Relaxed point defects in Cu2Au7 (P-31m)

Each is one defect in a periodic cell, named by the atoms that it adds and removes. Nearby atoms may have rearranged, and its site needn't be the most stable one. Unless it was free, the lattice is the bulk crystal's, which may come from another functional.

One Cu vacancy (Au56Cu15), relaxed in r2SCAN:
71
Lattice="4.9848 8.634 0 4.9848 -8.634 0 0 0 -13.7017" pbc="T T T"
Au 4.144 -7.149 -11.536
Au 6.611 -5.788 -11.536
Au 4.199 -4.331 -11.536
Au 6.614 -2.852 -11.515
Au 1.642 -2.838 -11.501
Au 4.127 -1.479 -11.501
Au 9.114 -1.476 -11.501
Au 1.7 0.015 -11.515
Au 6.695 -0.003 -11.501
Au 4.133 1.482 -11.501
Au 6.64 2.837 -11.515
Au 4.198 4.314 -11.501
Au 5.835 -7.155 -9.06
Au 3.348 -5.792 -9.06
Au 5.772 -4.32 -9.06
Au 5.837 -1.478 -9.052
Au 3.278 0.001 -9.052
Au 5.839 1.477 -9.052
Au 3.345 -2.837 -9.041
Au 0.851 -1.474 -9.05
Au 8.262 -0.002 -9.041
Au 3.348 2.839 -9.041
Au 5.776 4.317 -9.05
Au 3.343 5.791 -9.05
Au 4.985 -8.628 -6.851
Cu 4.985 -5.756 -6.851
Au 2.497 -4.32 -6.851
Au 7.472 -4.32 -6.851
Cu 4.985 -2.881 -6.851
Cu 2.492 -1.439 -6.851
Cu 7.477 -1.439 -6.851
Au 4.985 0 -6.851
Cu 2.49 1.441 -6.851
Cu 7.48 1.441 -6.851
Cu 4.985 2.878 -6.851
Cu 4.985 5.756 -6.851
Au 1.642 -2.843 -4.652
Au 6.625 -2.837 -4.661
Au 4.132 -1.478 -4.65
Au 1.707 -0.002 -4.661
Au 6.691 0.001 -4.65
Au 4.131 1.477 -4.65
Au 6.622 2.839 -4.661
Au 4.194 4.317 -4.652
Au 4.134 7.16 -4.652
Au 4.135 -7.155 -4.641
Au 6.622 -5.792 -4.641
Au 4.198 -4.32 -4.641
Au 5.826 -7.149 -2.166
Au 3.358 -5.788 -2.166
Au 5.77 -4.331 -2.166
Au 3.355 -2.852 -2.187
Au 8.328 -2.838 -2.2
Au 0.855 -1.476 -2.2
Au 5.843 -1.479 -2.201
Au 3.275 -0.003 -2.201
Au 8.269 0.015 -2.187
Au 5.837 1.482 -2.201
Au 3.33 2.837 -2.187
Au 5.771 4.314 -2.2
Cu 4.985 -2.852 0
Cu 2.497 -1.436 0
Cu 7.473 -1.436 0
Au 4.985 0 0
Cu 2.515 1.426 0
Cu 7.455 1.426 0
Cu 4.985 2.873 0
Au 2.504 4.324 0
Au 7.466 4.324 0
Cu 4.985 5.756 0
Au 4.985 8.621 0
